Relaxed structures: P-3m1 Ta2C(01-11) on Pnma Ir3Si4(100)

5 cells of Ta2C(01-11) on 4 of Ir3Si4(100), with [5-4-13] along [021]; the film is strained by +3.0% and −4.8% in the plane and +0.3% along its normal. The learned potential PET-MAD placed the film on the substrate, for up to three pairs of terminations. DFT then relaxed up to 6 Å on each side of the interface, with the rest of the substrate held and the rest of the film rigid, and the same atoms of each slab alone.

The interface (25 C, 48 Ir, 64 Si and 50 Ta atoms), relaxed in r2SCAN+rVV10:
187
Lattice="7.382 5.7901 0 -7.382 5.7901 0 0 0 43.2" pbc="T T F"
Si -0.928 1.752 7.03
Si -4.619 7.542 7.03
Si -0.928 7.542 7.03
Si 2.763 7.542 7.03
Ir -4.622 5.164 7.914
Ir -0.931 5.164 7.914
Ir 2.76 5.164 7.914
Ir 6.451 5.164 7.914
Ir -2.774 2.943 7.962
Ir 0.917 2.943 7.962
Ir -2.774 8.733 7.962
Ir 0.917 8.733 7.962
Si -6.467 6.415 8.355
Si -2.776 6.415 8.355
Si 0.915 6.415 8.355
Si 4.606 6.416 8.355
Si -0.926 3.32 9.486
Si 2.765 3.32 9.486
Si -0.926 9.11 9.486
Si 2.765 9.11 9.486
Si -4.616 5.943 10.2
Si -0.925 5.943 10.2
Si 2.766 5.943 10.2
Si 6.457 5.943 10.2
Ir 0.921 1.72 10.59
Ir -2.77 7.51 10.59
Ir 0.921 7.51 10.59
Ir 4.612 7.51 10.59
Ir -4.615 4.027 11.765
Ir -0.924 4.027 11.765
Ir 2.767 4.027 11.765
Ir -0.924 9.817 11.765
Si -6.459 5.638 12.11
Si -2.768 5.638 12.11
Si 0.923 5.638 12.11
Si 4.614 5.638 12.11
Si -2.768 2.448 12.884
Si 0.923 2.448 12.884
Si -2.768 8.238 12.884
Si 0.923 8.238 12.884
Si -4.614 5.144 13.882
Si -0.923 5.144 13.882
Si 2.768 5.144 13.882
Si 6.459 5.144 13.882
Ir -0.923 2.897 14.495
Ir 2.768 2.897 14.495
Ir -6.459 6.41 14.455
Ir -2.768 6.41 14.455
Ir 0.923 6.41 14.455
Ir 4.614 6.41 14.455
Ir -0.923 8.687 14.495
Ir 2.768 8.687 14.495
Si -2.768 4.149 15.511
Si 0.923 4.149 15.511
Si 4.614 4.149 15.511
Si 0.923 9.939 15.511
Si -0.923 1.254 16.264
Si -4.614 7.044 16.264
Si -0.923 7.044 16.264
Si 2.768 7.044 16.264
Ir -0.923 3.515 17.321
Ir 2.768 3.515 17.321
Ir -6.459 5.792 17.28
Ir -2.768 5.792 17.28
Ir 0.923 5.792 17.28
Ir 4.614 5.792 17.28
Ir -0.923 9.306 17.321
Ir 2.768 9.306 17.321
Si -2.768 2.249 17.893
Si 0.923 2.249 17.893
Si -2.768 8.039 17.893
Si 0.923 8.039 17.893
Si -4.614 5.343 18.891
Si -0.923 5.343 18.891
Si 2.768 5.343 18.891
Si 6.459 5.343 18.891
Si -0.933 2.735 19.669
Si 2.779 2.735 19.669
Si -0.914 8.519 19.651
Si 2.759 8.519 19.651
Ir 0.923 1.143 20.01
Ir -2.741 6.923 20.027
Ir 0.922 6.904 20.016
Ir 4.587 6.923 20.028
Ir -4.597 4.597 21.147
Ir -0.939 10.387 21.145
Ir -0.921 4.604 21.225
Ir 2.765 4.605 21.224
Si 0.922 8.854 21.542
Si -2.776 3.056 21.576
Si 0.923 3.054 21.586
Si -2.76 8.846 21.575
Si -6.458 6.29 22.263
Si -2.675 6.29 22.324
Si 0.92 6.27 22.322
Si 4.519 6.291 22.325
Si -0.931 3.508 23.406
Si 2.776 3.51 23.405
Si -0.925 9.367 23.361
Si 2.77 9.365 23.363
Ir -4.608 5.94 23.67
Ir 6.454 5.941 23.667
Ir -0.906 5.817 23.935
Ir 2.748 5.819 23.932
Ir 0.921 8.138 23.892
Ir -2.782 2.328 24.048
Ir -2.755 8.119 24.039
Ir 0.923 2.275 24.113
Si 0.922 4.555 24.72
Si -2.858 4.694 24.747
Si 4.702 4.699 24.745
Si 0.921 10.537 24.674
Ta -0.615 0.483 26.336
Ta -4.939 6.274 26.34
Ta 0.912 6.4 26.424
C 0.913 1.935 26.527
Ta -1.976 6.35 26.518
Ta 3.801 6.348 26.517
C -2.068 1.997 26.578
C -3.489 7.789 26.582
C -0.551 7.874 26.709
C 2.376 7.872 26.71
Ta -0.56 3.519 26.762
Ta 2.386 3.519 26.767
Ta -3.511 3.521 26.916
Ta -2.046 9.312 26.917
Ta 0.913 9.34 26.923
Ta 0.913 1.78 28.807
Ta -2.021 1.807 28.865
C -0.55 3.386 28.943
C 2.375 3.386 28.945
Ta -3.535 7.598 28.867
Ta -0.562 7.604 28.914
Ta 2.387 7.604 28.914
C -3.503 3.389 29.04
C -2.053 9.179 29.041
C 0.913 9.194 29.047
Ta 0.912 4.971 29.136
Ta -4.987 4.996 29.197
Ta -2.028 4.973 29.185
Ta 3.853 4.974 29.186
Ta -0.57 10.787 29.196
Ta -3.516 3.188 31.187
Ta -0.563 3.188 31.187
Ta 2.389 3.188 31.187
Ta -2.04 8.978 31.187
Ta 0.913 8.978 31.187
C -4.993 4.773 31.369
C -2.041 4.773 31.369
C 0.912 4.773 31.369
C 3.865 4.773 31.369
C -0.564 10.563 31.369
Ta -6.47 6.357 31.552
Ta -3.517 6.357 31.552
Ta -0.565 6.357 31.552
Ta 2.388 6.357 31.552
Ta 5.341 6.357 31.552
Ta -4.993 4.532 33.572
Ta -2.04 4.532 33.572
Ta 0.913 4.532 33.572
Ta 3.866 4.532 33.572
Ta -0.563 10.322 33.572
C -6.469 6.113 33.753
C -3.516 6.113 33.753
C -0.563 6.113 33.753
C 2.39 6.113 33.753
C 5.343 6.113 33.753
Ta -0.563 1.896 33.851
Ta 2.39 1.896 33.851
Ta -2.04 7.686 33.851
Ta 0.913 7.686 33.851
Ta 3.866 7.686 33.851
Ta -6.469 5.995 35.882
Ta -3.516 5.995 35.882
Ta -0.563 5.995 35.882
Ta 2.389 5.995 35.882
Ta 5.342 5.995 35.882
Ta -2.037 3.231 36.121
Ta 0.916 3.231 36.121
Ta 3.869 3.231 36.121
Ta -0.56 9.021 36.121
Ta 2.392 9.021 36.121
C -0.561 1.732 36.179
C -4.99 7.522 36.179
C -2.037 7.522 36.179
C 0.916 7.522 36.179
C 3.869 7.522 36.179

The strained slab of P-3m1 Ta2C(01-11) alone (25 C and 50 Ta atoms), relaxed in r2SCAN+rVV10:
75
Lattice="7.382 5.7901 0 -7.382 5.7901 0 0 0 23.04" pbc="T T F"
C -2.043 1.966 6.666
C 0.91 1.966 6.666
C -3.519 7.756 6.666
C -0.566 7.756 6.666
C 2.386 7.756 6.666
Ta -4.996 6.226 6.76
Ta -2.043 6.226 6.76
Ta 0.91 6.226 6.76
Ta 3.863 6.226 6.76
Ta 6.816 6.226 6.76
Ta -3.519 3.473 7.011
Ta -0.566 3.473 7.011
Ta 2.386 3.473 7.011
Ta -2.043 9.263 7.011
Ta 0.91 9.263 7.011
Ta -2.043 1.77 9.015
Ta 0.91 1.77 9.015
Ta -3.519 7.561 9.015
Ta -0.566 7.561 9.015
Ta 2.386 7.561 9.015
C -3.519 3.344 9.158
C -0.567 3.344 9.158
C 2.386 3.344 9.158
C -2.043 9.134 9.158
C 0.91 9.134 9.158
Ta -4.996 4.926 9.338
Ta -2.043 4.926 9.338
Ta 0.91 4.926 9.338
Ta 3.862 4.926 9.338
Ta -0.567 10.716 9.338
Ta -3.519 3.125 11.339
Ta -0.566 3.125 11.339
Ta 2.387 3.125 11.339
Ta -2.042 8.915 11.339
Ta 0.91 8.915 11.339
C -4.996 4.71 11.521
C -2.043 4.71 11.521
C 0.909 4.71 11.521
C 3.862 4.71 11.521
C -0.567 10.5 11.521
Ta -6.473 6.294 11.704
Ta -3.52 6.294 11.704
Ta -0.567 6.294 11.704
Ta 2.385 6.294 11.704
Ta 5.338 6.294 11.704
Ta -4.995 4.469 13.724
Ta -2.042 4.469 13.724
Ta 0.91 4.469 13.724
Ta 3.863 4.469 13.724
Ta -0.566 10.259 13.724
C -6.471 6.05 13.905
C -3.518 6.05 13.905
C -0.566 6.05 13.905
C 2.387 6.05 13.905
C 5.34 6.05 13.905
Ta -0.566 1.833 14.003
Ta -4.995 7.623 14.003
Ta -2.042 7.623 14.003
Ta 0.911 7.623 14.003
Ta 3.863 7.623 14.003
Ta -6.472 5.932 16.034
Ta -3.519 5.932 16.034
Ta -0.566 5.932 16.034
Ta 2.387 5.932 16.034
Ta 5.339 5.932 16.034
C -0.563 1.669 16.331
Ta -2.039 3.168 16.273
Ta 0.913 3.168 16.273
Ta 3.866 3.168 16.273
C -4.992 7.459 16.331
C -2.04 7.459 16.331
C 0.913 7.459 16.331
C 3.866 7.459 16.331
Ta -0.563 8.958 16.273
Ta 2.39 8.958 16.273

The interface (25 C, 48 Ir, 64 Si and 50 Ta atoms), relaxed in r2SCAN+rVV10:
187
Lattice="7.382 5.7901 0 -7.382 5.7901 0 0 0 43.2" pbc="T T F"
Si -6.463 6.241 6.936
Si -2.772 6.241 6.936
Si 0.919 6.241 6.936
Si 4.61 6.241 6.936
Si -0.926 3.456 7.845
Si 2.765 3.456 7.845
Si -0.926 9.246 7.845
Si 2.765 9.246 7.845
Ir -4.618 5.743 8.419
Ir -0.927 5.743 8.419
Ir 2.764 5.743 8.419
Ir 6.455 5.743 8.419
Ir -2.773 2.203 8.495
Ir 0.918 2.203 8.495
Ir -2.773 7.993 8.495
Ir 0.918 7.993 8.495
Si -2.772 4.491 9.43
Si 0.918 4.491 9.43
Si 4.609 4.491 9.43
Si 0.918 10.281 9.43
Si -0.926 1.642 10.213
Si -4.617 7.432 10.213
Si -0.926 7.432 10.213
Si 2.765 7.432 10.213
Ir -2.773 2.914 11.276
Ir 0.918 2.914 11.276
Ir -4.616 5.169 11.268
Ir -0.925 5.169 11.268
Ir 2.766 5.169 11.268
Ir 6.457 5.169 11.268
Ir -2.773 8.704 11.276
Ir 0.918 8.704 11.276
Si -6.461 6.434 11.838
Si -2.77 6.434 11.838
Si 0.921 6.434 11.838
Si 4.612 6.434 11.838
Si -0.923 3.342 12.846
Si 2.768 3.342 12.846
Si -0.923 9.132 12.846
Si 2.768 9.132 12.846
Si -4.614 5.942 13.62
Si -0.923 5.942 13.62
Si 2.768 5.942 13.62
Si 6.459 5.942 13.62
Ir 0.923 1.765 13.965
Ir -2.768 7.555 13.965
Ir 0.923 7.555 13.965
Ir 4.614 7.555 13.965
Ir -4.614 4.026 15.15
Ir -0.923 4.026 15.15
Ir 2.768 4.026 15.15
Ir -0.923 9.816 15.15
Si -6.459 5.638 15.495
Si -2.768 5.638 15.495
Si 0.923 5.638 15.495
Si 4.614 5.638 15.495
Si -2.768 2.448 16.269
Si 0.923 2.448 16.269
Si -2.768 8.238 16.269
Si 0.923 8.238 16.269
Si -4.614 5.144 17.267
Si -0.923 5.144 17.267
Si 2.768 5.144 17.267
Si 6.459 5.144 17.267
Ir -6.459 6.41 17.839
Ir -2.768 6.41 17.839
Ir 0.923 6.41 17.839
Ir 4.614 6.41 17.839
Ir -0.923 2.897 17.88
Ir 2.768 2.897 17.88
Ir -0.923 8.687 17.88
Ir 2.768 8.687 17.88
Si -2.768 4.149 18.895
Si 0.923 4.149 18.895
Si 4.614 4.149 18.895
Si 0.923 9.939 18.895
Si -0.907 1.276 19.664
Si -4.613 7.044 19.669
Si -0.938 7.065 19.664
Si 2.769 7.053 19.661
Ir -0.896 3.519 20.707
Ir 2.769 3.507 20.684
Ir -6.467 5.78 20.691
Ir -2.759 5.78 20.691
Ir 0.913 5.801 20.66
Ir 4.625 5.801 20.66
Ir -0.949 9.309 20.706
Ir 2.768 9.303 20.686
Si 0.939 2.226 21.342
Si -2.748 2.252 21.292
Si -2.783 8.016 21.342
Si 0.903 8.042 21.293
Si 2.769 5.387 22.217
Si -4.613 5.367 22.278
Si -0.914 5.374 22.299
Si 6.452 5.374 22.297
Si 2.769 8.543 23
Si -0.883 2.792 23.06
Si 2.77 2.849 23.06
Si -0.961 8.582 23.06
Ir 0.916 7.001 23.428
Ir 4.624 7 23.427
Ir 0.94 1.292 23.531
Ir -2.784 7.082 23.531
Ir -4.612 4.747 24.526
Ir 2.772 4.889 24.484
Si -2.756 3.261 24.581
Ir -0.917 4.793 24.581
Si 0.912 9.052 24.583
Ir -0.926 10.584 24.579
Si 1.007 3.322 24.836
Si -2.847 9.109 24.838
Ta 1.282 6.656 26.352
Ta 4.268 6.656 26.352
Ta -0.152 0.855 26.501
Ta -1.679 6.644 26.506
Ta -4.606 6.667 26.455
C 1.29 2.446 26.708
C -3.122 8.237 26.708
C -1.629 2.306 26.8
C -0.202 8.097 26.8
C 2.775 8.077 26.774
Ta -3.156 3.91 26.964
Ta 2.774 3.938 26.986
Ta 1.326 9.7 26.965
Ta -0.255 3.899 27.057
Ta -1.577 9.689 27.056
Ta 2.776 7.887 28.934
Ta -1.679 2.111 28.97
Ta 1.299 2.15 28.953
Ta -3.13 7.94 28.953
Ta -0.151 7.902 28.97
C -3.143 3.705 29.13
C 2.775 3.729 29.14
C 1.313 9.495 29.13
C -0.195 3.708 29.168
C -1.636 9.498 29.168
Ta -4.606 5.327 29.267
Ta -1.673 5.325 29.298
Ta 1.29 5.32 29.287
Ta 4.261 5.32 29.287
Ta -0.159 11.115 29.297
Ta -3.13 3.511 31.298
Ta -0.177 3.511 31.298
Ta 2.776 3.511 31.298
Ta -1.653 9.301 31.298
Ta 1.299 9.301 31.298
C -4.607 5.096 31.48
C -1.654 5.096 31.48
C 1.299 5.096 31.48
C 4.252 5.096 31.48
C -0.178 10.886 31.48
Ta -6.084 6.68 31.663
Ta -3.131 6.68 31.663
Ta -0.178 6.68 31.663
Ta 2.775 6.68 31.663
Ta 5.728 6.68 31.663
Ta -4.606 4.855 33.683
Ta -1.653 4.855 33.683
Ta 1.3 4.855 33.683
Ta 4.252 4.855 33.683
Ta -0.177 10.645 33.683
C -6.082 6.436 33.864
C -3.129 6.436 33.864
C -0.177 6.436 33.864
C 2.776 6.436 33.864
C 5.729 6.436 33.864
Ta -0.177 2.219 33.962
Ta 2.776 2.219 33.962
Ta -1.653 8.009 33.962
Ta 1.3 8.009 33.962
Ta 4.253 8.009 33.962
Ta -6.083 6.318 35.993
Ta -3.13 6.318 35.993
Ta -0.177 6.318 35.993
Ta 2.776 6.318 35.993
Ta 5.729 6.318 35.993
Ta -1.65 3.554 36.232
Ta 1.302 3.554 36.232
Ta 4.255 3.554 36.232
Ta -0.174 9.344 36.232
Ta 2.779 9.344 36.232
C -0.174 2.055 36.29
C -4.603 7.845 36.29
C -1.65 7.845 36.29
C 1.302 7.845 36.29
C 4.255 7.845 36.29

The interface (25 C, 48 Ir, 64 Si and 50 Ta atoms), relaxed in r2SCAN+rVV10:
187
Lattice="7.382 5.7901 0 -7.382 5.7901 0 0 0 43.2" pbc="T T F"
Si -0.922 2.576 7.084
Si 2.769 2.576 7.084
Si -0.922 8.366 7.084
Si 2.769 8.366 7.084
Ir 0.922 1.188 7.423
Ir -2.769 6.978 7.423
Ir 0.922 6.978 7.423
Ir 4.613 6.978 7.423
Ir -4.615 4.546 8.479
Ir -0.924 4.546 8.479
Ir 2.767 4.546 8.479
Ir -0.924 10.336 8.479
Si -2.769 3.057 8.818
Si 0.922 3.057 8.818
Si -2.769 8.847 8.818
Si 0.922 8.847 8.818
Si -6.458 6.178 9.587
Si -2.767 6.178 9.587
Si 0.924 6.178 9.587
Si 4.615 6.178 9.587
Si -0.922 3.535 10.586
Si 2.769 3.535 10.586
Si -0.922 9.325 10.586
Si 2.769 9.325 10.586
Ir -2.769 2.257 11.171
Ir 0.922 2.257 11.171
Ir -4.616 5.8 11.209
Ir -0.925 5.8 11.209
Ir 2.766 5.8 11.209
Ir 6.457 5.8 11.209
Ir -2.769 8.047 11.171
Ir 0.922 8.047 11.171
Si -2.768 4.536 12.215
Si 0.923 4.536 12.215
Si 4.614 4.536 12.215
Si 0.923 10.326 12.215
Si -0.923 1.641 12.968
Si -4.614 7.431 12.968
Si -0.923 7.431 12.968
Si 2.768 7.431 12.968
Ir -2.768 2.893 13.984
Ir 0.923 2.893 13.984
Ir -4.614 5.17 14.025
Ir -0.923 5.17 14.025
Ir 2.768 5.17 14.025
Ir 6.459 5.17 14.025
Ir -2.768 8.683 13.984
Ir 0.923 8.683 13.984
Si -6.459 6.436 14.597
Si -2.768 6.436 14.597
Si 0.923 6.436 14.597
Si 4.614 6.436 14.597
Si -0.923 3.342 15.595
Si 2.768 3.342 15.595
Si -0.923 9.132 15.595
Si 2.768 9.132 15.595
Si -4.614 5.942 16.369
Si -0.923 5.942 16.369
Si 2.768 5.942 16.369
Si 6.459 5.942 16.369
Ir 0.923 1.765 16.714
Ir -2.768 7.555 16.714
Ir 0.923 7.555 16.714
Ir 4.614 7.555 16.714
Ir -4.614 4.026 17.898
Ir -0.923 4.026 17.898
Ir 2.768 4.026 17.898
Ir -0.923 9.816 17.898
Si -6.459 5.638 18.243
Si -2.768 5.638 18.243
Si 0.923 5.638 18.243
Si 4.614 5.638 18.243
Si -2.768 2.448 19.017
Si 0.923 2.448 19.017
Si -2.768 8.238 19.017
Si 0.923 8.238 19.017
Si -0.923 5.125 20.015
Si -4.612 5.16 20.022
Si 2.767 5.16 20.022
Si 6.459 5.172 20.023
Ir -0.923 2.877 20.645
Ir 2.772 2.907 20.634
Ir -6.457 6.42 20.616
Ir -2.754 6.416 20.553
Ir 0.908 6.416 20.553
Ir 4.612 6.42 20.616
Ir -0.923 8.716 20.598
Ir 2.765 8.697 20.634
Si -2.764 4.12 21.64
Si 0.919 4.119 21.64
Si 4.605 4.164 21.672
Si 0.932 9.954 21.672
Si -4.64 7.12 22.436
Si -0.922 7.131 22.368
Si 2.796 7.121 22.436
Si -0.922 1.27 22.485
Ir -2.732 5.875 23.305
Ir 0.888 5.875 23.305
Ir -4.499 3.528 23.438
Ir -0.922 3.496 23.431
Ir 2.654 3.528 23.438
Ir -0.923 9.344 23.353
Ir -6.38 5.805 23.485
Ir 4.535 5.805 23.484
Si -2.793 8.089 24.077
Si 0.948 8.088 24.076
Si -2.708 2.272 24.41
Si 0.864 2.272 24.412
Si -4.444 5.399 24.827
Si -0.922 5.416 24.767
Si 2.6 5.399 24.827
Si 6.459 5.388 24.772
Ta -2.409 9.438 26.244
Ta 0.569 9.438 26.243
C -2.394 2.133 26.53
C 0.554 2.133 26.53
Ta -0.92 3.627 26.527
Ta -3.885 3.641 26.573
Ta 2.045 3.641 26.574
C -0.92 7.953 26.632
Ta -2.421 6.416 26.718
Ta 0.581 6.416 26.717
C -3.895 7.939 26.665
C 2.055 7.939 26.665
Ta -5.384 6.421 26.886
Ta 3.544 6.421 26.885
Ta 6.462 6.453 26.969
Ta -0.92 8.142 28.786
Ta -2.397 2.346 28.877
Ta 0.557 2.347 28.877
C -2.385 6.552 28.944
C 0.546 6.552 28.943
Ta -3.848 8.13 28.852
Ta 2.008 8.13 28.852
C -0.92 0.743 29.049
C -5.337 6.554 29.017
C 3.498 6.554 29.016
Ta -0.92 4.989 29.135
Ta 4.979 4.932 29.158
Ta -3.865 4.978 29.168
Ta 2.025 4.978 29.168
Ta 0.563 10.722 29.159
Ta -0.919 0.966 31.169
Ta -5.349 6.756 31.169
Ta -2.396 6.756 31.169
Ta 0.557 6.756 31.169
Ta 3.51 6.756 31.169
C -3.873 5.171 31.351
C -0.92 5.171 31.351
C 2.032 5.171 31.351
C 4.985 5.171 31.351
C 0.556 10.961 31.351
Ta -2.397 3.587 31.535
Ta 0.556 3.587 31.535
Ta 3.509 3.587 31.535
Ta -0.921 9.377 31.535
Ta 2.032 9.377 31.535
Ta -6.825 5.412 33.554
Ta -3.872 5.412 33.554
Ta -0.919 5.412 33.554
Ta 2.033 5.412 33.554
Ta 4.986 5.412 33.554
C -2.396 3.832 33.735
C 0.557 3.832 33.735
C 3.51 3.832 33.735
C -0.919 9.622 33.735
C 2.034 9.622 33.735
Ta -0.919 2.258 33.833
Ta 2.034 2.258 33.833
Ta -2.396 8.048 33.833
Ta 0.557 8.048 33.833
Ta 3.51 8.048 33.833
Ta -2.396 3.949 35.864
Ta 0.557 3.949 35.864
Ta 3.51 3.949 35.864
Ta -0.92 9.739 35.864
Ta 2.033 9.739 35.864
Ta 0.56 0.923 36.103
Ta -3.869 6.713 36.103
Ta -0.917 6.713 36.103
Ta 2.036 6.713 36.103
Ta 4.989 6.713 36.103
C -0.917 2.422 36.161
C 2.036 2.422 36.161
C -2.393 8.213 36.161
C 0.56 8.213 36.161
C 3.513 8.213 36.161
